Relaxed point defects in ScGeTe3 (R-3)

Each is one defect in a periodic cell, named by the atoms that it adds and removes. Nearby atoms may have rearranged, and its site needn't be the most stable one. Unless it was free, the lattice is the bulk crystal's, which may come from another functional.

One interstitial Sc atom (Ge10Sc11Te30, charge +3), relaxed in r2SCAN+rVV10:
51
Lattice="0 -8.1878 -7.1242 10.6363 -6.1409 0 -3.5454 -10.2348 7.1242" pbc="T T T"
Ge -0.078 -8.209 -5.958
Te 6.094 -14.325 -5.259
Te 2.294 -12.211 -5.343
Te 5.878 -10.331 -5.338
Te 2.485 -8.164 -5.346
Te 9.422 -16.545 -5.232
Te 9.379 -12.171 -5.242
Sc 3.553 -10.237 -3.587
Te 1.319 -14.462 -1.967
Te 8.354 -14.442 -1.95
Te 8.31 -10.066 -1.956
Te 8.114 -18.432 -1.929
Te 4.779 -16.274 -1.89
Te 0.997 -6.141 -1.932
Te 4.616 -12.314 -1.836
Te 1.212 -10.142 -1.849
Te 4.805 -8.249 -1.844
Ge 3.526 -18.446 -1.224
Ge -0.039 -12.399 -1.235
Ge 7.179 -12.263 -1.228
Ge 3.461 -6.066 -1.231
Sc 0.022 -16.315 -0.093
Sc -0.063 -4.075 -0.102
Sc 7.101 -20.463 -0.015
Sc 7.096 -16.383 -0.046
Sc 3.532 -14.391 0.038
Sc 7.16 -8.201 0.035
Sc -0.044 -8.134 -0.002
Sc 3.53 -10.242 0.096
Ge 3.591 -18.313 1.178
Ge 0.026 -12.258 1.166
Ge 7.076 -12.264 1.175
Ge 3.628 -6.211 1.172
Te -1.222 -14.431 1.834
Te 5.868 -14.446 1.843
Te -1.247 -10.116 1.843
Te -1.056 -6.111 1.834
Te 6.076 -18.414 1.866
Te 2.234 -16.251 1.908
Te 2.515 -12.302 1.869
Te 5.836 -10.109 1.887
Te 2.27 -8.293 1.87
Te 4.608 -16.402 5.223
Te 1.279 -14.225 5.191
Te -2.283 -12.404 5.173
Te 4.804 -12.395 5.222
Te 1.039 -10.211 5.195
Te -2.31 -8.071 5.216
Ge 7.114 -16.39 5.887
Sc 0.02 -12.274 6.963
Sc 3.594 -14.379 7.059

One interstitial Ge atom (Ge11Sc10Te30, charge -4), loosely relaxed in r2SCAN+rVV10:
51
Lattice="0 -8.1878 -7.1242 10.6363 -6.1409 0 -3.5454 -10.2348 7.1242" pbc="T T T"
Sc 7.171 -12.253 -7.059
Sc 3.606 -10.363 -6.996
Ge 0.087 -8.211 -6.516
Te 9.553 -12.178 -5.509
Te 2.516 -8.166 -5.477
Te 9.449 -16.2 -5.082
Te 6.259 -14.193 -5.097
Te 2.494 -12.147 -5.065
Te 5.913 -10.343 -5.098
Te 0.439 -6.906 -2.651
Ge 3.13 -6.228 -2.655
Te 8.173 -18.29 -1.807
Te 1.343 -14.398 -1.832
Te 1.251 -10.17 -1.788
Te 4.767 -16.228 -1.749
Te 8.096 -14.432 -1.654
Te 4.571 -12.219 -1.681
Te 1.35 -2.718 -1.664
Te 8.441 -10.108 -1.578
Te 4.758 -8.222 -1.532
Ge 3.509 -18.425 -1.156
Ge 0.028 -12.3 -1.097
Ge 7.038 -12.175 -0.947
Ge 1.621 -5.725 -0.665
Sc 0.023 -16.372 -0.054
Sc 7.141 -20.417 -0.042
Sc -0.044 -8.122 0.022
Sc 3.543 -14.275 0.13
Sc 7.05 -16.373 0.15
Sc 3.458 -10.13 0.153
Sc 7.134 -8.067 0.202
Ge 4.056 -5.915 0.432
Sc -0.005 -3.955 0.53
Ge 3.543 -18.431 1.256
Ge 0.005 -12.261 1.303
Ge 7.055 -12.195 1.454
Te 2.263 -8.062 1.676
Te 6.043 -18.442 1.941
Te 2.282 -16.258 1.919
Te -1.242 -14.446 1.889
Te 5.812 -14.424 2.021
Te 2.488 -12.275 2.003
Te -1.278 -10.116 1.969
Te 5.777 -10.011 2.057
Te -1.075 -6.19 2.072
Ge 7.167 -16.576 5.177
Te 4.849 -12.328 5.259
Te 1.03 -10.264 5.264
Te -2.226 -7.946 5.332
Te 4.474 -16.389 5.356
Te 1.388 -14.241 5.511

One interstitial Ge atom (Ge11Sc10Te30, charge -3, atomic moments summing to 0.6 μB), loosely relaxed in r2SCAN+rVV10:
51
Lattice="0 -8.1878 -7.1242 10.6363 -6.1409 0 -3.5454 -10.2348 7.1242" pbc="T T T"
Sc 3.59 -10.308 -6.982
Ge 0.069 -8.175 -6.471
Te 9.513 -12.174 -5.448
Te 2.5 -8.128 -5.392
Te 9.438 -16.214 -5.098
Te 6.197 -14.234 -5.12
Te 2.495 -12.161 -5.088
Te 5.896 -10.349 -5.101
Ge 3.273 -6.199 -2.717
Te 0.444 -6.886 -2.56
Te 8.16 -18.306 -1.799
Te 4.761 -16.242 -1.752
Te -2.208 -16.11 -1.78
Te 1.349 -14.416 -1.824
Te 1.246 -10.204 -1.801
Te 8.08 -14.455 -1.704
Te 4.566 -12.227 -1.702
Te 8.435 -10.107 -1.621
Te 4.769 -8.226 -1.556
Ge 3.503 -18.428 -1.133
Ge 0.015 -12.33 -1.096
Ge 7.041 -12.186 -0.988
Ge 1.672 -5.805 -0.576
Sc 7.129 -20.421 -0.008
Sc 0.03 -16.363 -0.026
Sc -0.08 -8.205 0.01
Sc 3.624 -22.493 0.058
Sc 7.044 -16.38 0.144
Sc 3.554 -14.279 0.131
Sc 3.465 -10.152 0.13
Sc 7.138 -8.097 0.17
Ge 4.037 -5.859 0.437
Sc 0 -3.92 0.459
Ge 3.547 -18.436 1.278
Ge 0.01 -12.271 1.306
Ge 7.066 -12.206 1.411
Te 2.257 -8.04 1.634
Te 2.293 -16.253 1.939
Te -1.239 -14.45 1.915
Te 6.045 -18.431 1.962
Te 5.828 -14.42 2.016
Te 2.494 -12.264 2.006
Te -1.295 -10.143 1.979
Te 5.784 -10.031 2.028
Te -1.053 -6.181 2.004
Ge 7.169 -16.531 5.212
Te 4.847 -12.332 5.275
Te 1.021 -10.253 5.285
Te 4.47 -16.388 5.365
Te -2.173 -12.861 5.444
Te 1.366 -14.207 5.497

One interstitial Te atom (Ge10Sc10Te31, charge -2), relaxed in r2SCAN+rVV10:
51
Lattice="0 -8.1878 -7.1242 10.6363 -6.1409 0 -3.5454 -10.2348 7.1242" pbc="T T T"
Ge -0.049 -8.209 -6.065
Te 9.359 -16.518 -5.376
Te 9.384 -12.146 -5.395
Te 2.155 -11.966 -5.391
Te 5.872 -10.321 -5.41
Te 2.434 -8.164 -5.351
Te 5.305 -12.993 -3.321
Te 8.437 -10.149 -2.091
Te 8.203 -18.414 -1.87
Te 4.807 -16.176 -1.906
Te 8.521 -14.549 -1.859
Te 1.216 -14.469 -1.817
Te 1.25 -10.049 -1.825
Te 4.709 -8.308 -1.835
Te 1.099 -6.202 -1.79
Ge 7.142 -12.353 -1.535
Ge 3.547 -18.352 -1.303
Ge 0.052 -12.24 -1.129
Te 4.083 -12.257 -0.966
Ge 3.539 -6.152 -0.831
Sc 7.172 -8.321 -0.257
Sc 7.113 -20.438 -0.052
Sc 0.01 -4.064 -0.146
Sc -0.074 -16.391 -0.045
Sc 7.132 -16.348 -0.044
Sc 0.004 -8.186 0.092
Sc 3.416 -14.611 0.244
Sc 3.409 -9.894 0.236
Ge 7.01 -12.238 0.935
Ge 3.551 -18.393 1.089
Ge 0.03 -12.255 1.275
Te 6.377 -6.176 1.325
Te -1.134 -6.05 1.732
Ge 3.612 -6.04 1.694
Te 6.042 -18.389 1.786
Te -1.26 -14.444 1.842
Te 5.918 -14.441 1.846
Te 5.912 -10.044 1.823
Te -1.312 -10.131 1.925
Te 2.108 -16.427 2.008
Te 2.494 -12.286 2.033
Te 2.116 -8.244 2.067
Te 4.592 -16.373 5.025
Te -2.258 -12.375 5.097
Te 4.89 -12.272 5.113
Te 1.158 -14.267 5.228
Te 1.025 -10.215 5.224
Te -2.323 -8.048 5.184
Ge 7.058 -16.392 5.78
Sc 3.597 -14.239 6.853
Sc -0.012 -12.287 7.045

One interstitial Te atom (Ge10Sc10Te31, charge -4), loosely relaxed in r2SCAN+rVV10:
51
Lattice="0 -8.1878 -7.1242 10.6363 -6.1409 0 -3.5454 -10.2348 7.1242" pbc="T T T"
Ge 0.017 -8.08 -5.552
Te 2.744 -8.159 -5.516
Te 9.245 -11.895 -5.429
Te 6.231 -14.194 -5.177
Te 2.422 -12.079 -5.181
Te 5.83 -10.34 -5.177
Te 9.235 -16.41 -4.938
Ge 3.153 -6.437 -3.123
Te 0.454 -7.017 -2.89
Te 1.371 -14.444 -1.88
Te 8.179 -18.377 -1.77
Te 4.814 -16.238 -1.782
Te 1.307 -10.246 -1.792
Te 8.186 -14.431 -1.662
Te 4.644 -12.229 -1.729
Te 8.449 -10.074 -1.655
Te 4.73 -8.205 -1.523
Ge 3.52 -18.416 -1.197
Ge 0.049 -12.365 -1.107
Ge 7.113 -12.182 -0.948
Te 1.503 -5.694 -0.726
Sc 0.047 -16.33 -0.092
Sc 7.082 -20.432 -0.007
Sc 0.147 -8.146 -0.044
Sc 3.621 -2.153 -0.017
Sc 7.091 -16.389 0.112
Sc 3.598 -14.276 0.074
Sc 3.512 -10.207 0.165
Sc 7.125 -8.095 0.18
Sc -0.053 -3.731 0.414
Ge 3.962 -6.203 0.517
Ge 3.538 -18.44 1.219
Ge 0.045 -12.275 1.296
Ge 7.148 -12.207 1.455
Te 6.036 -18.383 1.915
Te 2.331 -16.233 1.879
Te -1.274 -14.446 1.879
Te -1.221 -10.108 1.921
Te 2.381 -8.273 1.861
Te 5.865 -14.422 1.96
Te 2.526 -12.344 1.996
Te 5.794 -10.051 2.013
Te -0.98 -6.147 2.018
Te 4.836 -12.326 5.192
Te 1.047 -10.244 5.214
Te 4.599 -16.373 5.341
Te -2.344 -8.08 5.319
Te 1.236 -14.339 5.444
Te -2.343 -12.338 5.377
Ge 7.051 -16.358 6.215
Sc 3.508 -14.264 7.065

One interstitial Ge atom (Ge21Sc20Te60, charge +2), relaxed in r2SCAN+rVV10:
101
Lattice="-7.0909 12.2817 0 3.5454 -2.047 14.2485 10.6363 10.2348 -7.1242" pbc="T T T"
Ge 10.65 10.25 -5.927
Ge 7.103 16.377 -5.927
Te 9.38 12.394 -5.257
Te 5.853 18.536 -5.251
Te 5.861 14.214 -5.247
Te 2.357 20.352 -5.224
Te 1.04 6.125 -1.897
Te 4.787 8.297 -1.894
Te 1.263 10.116 -1.894
Te 8.384 10.151 -1.914
Te 4.618 12.238 -1.92
Te -2.494 12.269 -1.887
Te 1.269 14.415 -1.936
Te 8.345 14.461 -1.882
Te -2.325 16.252 -1.928
Te 4.811 16.268 -1.884
Te 1.073 18.446 -1.937
Te 4.799 20.598 -1.882
Ge 3.537 6.136 -1.238
Ge 0.005 12.271 -1.237
Ge 7.111 12.293 -1.218
Ge 3.562 18.428 -1.233
Sc 0.006 16.37 -0.169
Sc 7.129 8.25 -0.096
Sc -3.621 14.323 -0.09
Sc 3.591 14.265 -0.093
Sc -0.02 4.095 0.006
Sc -0.004 8.185 -0.032
Sc -3.54 10.225 0.007
Sc 3.551 10.216 -0.009
Sc 10.645 10.245 0.005
Sc 7.098 16.373 0.005
Ge 3.475 6.113 1.16
Ge 0.064 12.227 1.162
Ge 7.102 12.275 1.177
Ge 3.563 18.496 1.165
Te -1.263 14.409 1.748
Te 6.024 6.168 1.751
Te 5.863 10.105 1.834
Te 5.828 14.425 1.838
Te 2.338 16.257 1.751
Te 2.308 3.939 1.864
Te -1.037 6.157 1.869
Te 2.291 8.291 1.858
Te 9.35 8.315 1.862
Te -1.224 10.115 1.869
Te -4.576 12.304 1.856
Te 2.536 12.297 1.862
Te 9.587 12.284 1.876
Te 6.034 18.422 1.888
Ge 0.004 16.373 3.562
Te 1.06 2.046 5.237
Te -2.494 8.184 5.248
Te 1.265 6.043 5.285
Te 4.557 8.17 5.261
Te 11.67 8.163 5.268
Te 1.231 10.363 5.291
Te 8.317 10.352 5.256
Te -2.257 12.153 5.262
Te 4.803 12.176 5.266
Te 8.131 14.311 5.256
Te 4.785 16.53 5.26
Te 4.756 4.211 5.374
Te 8.356 6.058 5.376
Te 1.07 14.3 5.373
Ge -0.009 8.193 5.947
Ge 3.531 1.972 5.96
Ge 7.028 8.239 5.962
Ge 3.62 14.355 5.965
Sc -0.005 4.095 7.119
Sc -3.553 10.223 7.118
Sc 10.634 10.242 7.118
Sc 3.543 10.251 7.134
Sc 7.113 16.373 7.118
Sc 10.713 6.144 7.215
Sc 3.502 6.201 7.216
Sc -0.035 12.217 7.22
Sc 7.098 12.282 7.156
Sc 7.087 4.097 7.295
Ge -0.019 8.174 8.342
Ge 3.531 2.04 8.357
Ge 7.088 8.195 8.361
Ge 3.557 14.331 8.363
Te 2.293 -0.13 9.005
Te 2.282 4.2 9.008
Te -1.253 6.006 9.006
Te 2.474 8.229 9.043
Te 9.587 8.199 9.011
Te -1.291 10.317 9.037
Te 5.831 10.351 9.018
Te 2.307 12.17 9.018
Te 6.054 14.343 9.021
Te 6.02 2.02 9.061
Te 9.419 4.215 9.053
Te 5.823 6.052 9.06
Te 4.736 0.115 12.349
Te 1.242 1.931 12.375
Te 1.233 6.253 12.371
Te -2.286 8.073 12.382
Ge -0.009 4.091 13.051
Ge -3.558 10.217 13.053

Ge in place of one Sc atom (Ge21Sc19Te60, charge -1), relaxed in r2SCAN+rVV10:
100
Lattice="-7.0909 12.2817 0 3.5454 -2.047 14.2485 10.6363 10.2348 -7.1242" pbc="T T T"
Ge 10.641 10.234 -5.925
Ge 7.097 16.375 -5.93
Te 9.376 12.387 -5.259
Te 5.857 14.209 -5.259
Te 5.842 18.532 -5.261
Te 2.311 20.349 -5.258
Te 1.036 6.126 -1.87
Te 4.777 8.293 -1.878
Te 1.26 10.123 -1.864
Te 8.306 10.095 -1.885
Te -2.492 12.271 -1.873
Te 4.593 12.277 -1.868
Te 8.324 14.441 -1.865
Te 1.23 14.452 -1.874
Te -2.29 16.268 -1.86
Te 4.801 16.259 -1.855
Te 1.066 18.412 -1.875
Te 4.835 20.569 -1.886
Ge 3.533 6.141 -1.195
Ge 0.005 12.282 -1.2
Ge 7.104 12.254 -1.202
Ge 3.571 18.449 -1.2
Sc -0.002 4.087 0.015
Sc 0.004 8.19 -0.012
Sc 7.097 8.188 -0.016
Sc -3.544 10.234 0.011
Sc 3.564 10.233 0.005
Ge 10.636 10.248 0.007
Sc -3.542 14.332 -0.011
Sc 3.546 14.329 -0.016
Sc 0.01 16.385 0.014
Sc 7.093 16.379 0.011
Ge 3.542 6.128 1.199
Ge 0.005 12.283 1.196
Ge 7.123 12.295 1.192
Ge 3.526 18.45 1.194
Te 5.824 14.441 1.85
Te 2.298 3.964 1.873
Te -1.046 6.149 1.874
Te 6.03 6.149 1.878
Te 2.294 8.296 1.858
Te 9.323 8.27 1.882
Te -1.238 10.117 1.864
Te 5.865 10.13 1.859
Te -4.59 12.287 1.87
Te 2.498 12.277 1.872
Te 9.59 12.346 1.888
Te -1.252 14.439 1.865
Te 2.312 16.251 1.852
Te 6.029 18.432 1.871
Te 1.048 2.085 5.233
Te -2.483 8.18 5.244
Te 1.052 14.326 5.249
Te 4.799 4.213 5.271
Te 1.261 6.035 5.257
Te 8.354 6.033 5.26
Te 4.596 8.18 5.251
Te 11.685 8.177 5.251
Te 1.242 10.362 5.263
Te 8.331 10.352 5.256
Te -2.293 12.185 5.261
Te 4.806 12.174 5.256
Te 8.137 14.319 5.253
Te 4.786 16.495 5.255
Ge 3.516 2.053 5.931
Ge 0.007 8.187 5.927
Ge 7.091 8.187 5.925
Ge 3.545 14.329 5.924
Sc -0.002 4.086 7.111
Sc 7.091 4.097 7.116
Sc 3.543 6.132 7.136
Sc 10.636 6.138 7.137
Sc -3.55 10.235 7.109
Sc 3.546 10.235 7.111
Sc 10.637 10.232 7.111
Sc -0.011 12.285 7.14
Sc 7.092 12.276 7.135
Sc 7.094 16.377 7.113
Ge 3.534 2.019 8.326
Ge 0 8.199 8.321
Ge 7.093 8.186 8.319
Ge 3.547 14.328 8.319
Te 2.351 -0.15 9.008
Te 6.046 2.07 8.989
Te 2.294 4.197 8.989
Te 9.391 4.206 8.993
Te -1.23 6.032 8.993
Te 5.854 6.025 8.995
Te 2.501 8.199 8.993
Te 9.587 8.197 9
Te -1.254 10.349 8.994
Te 5.839 10.345 8.988
Te 2.309 12.163 8.99
Te 6.043 14.335 8.995
Te 4.783 0.12 12.383
Te 1.252 1.931 12.386
Te 1.237 6.259 12.382
Te -2.289 8.08 12.385
Ge -0.001 4.09 13.049
Ge -3.548 10.237 13.053
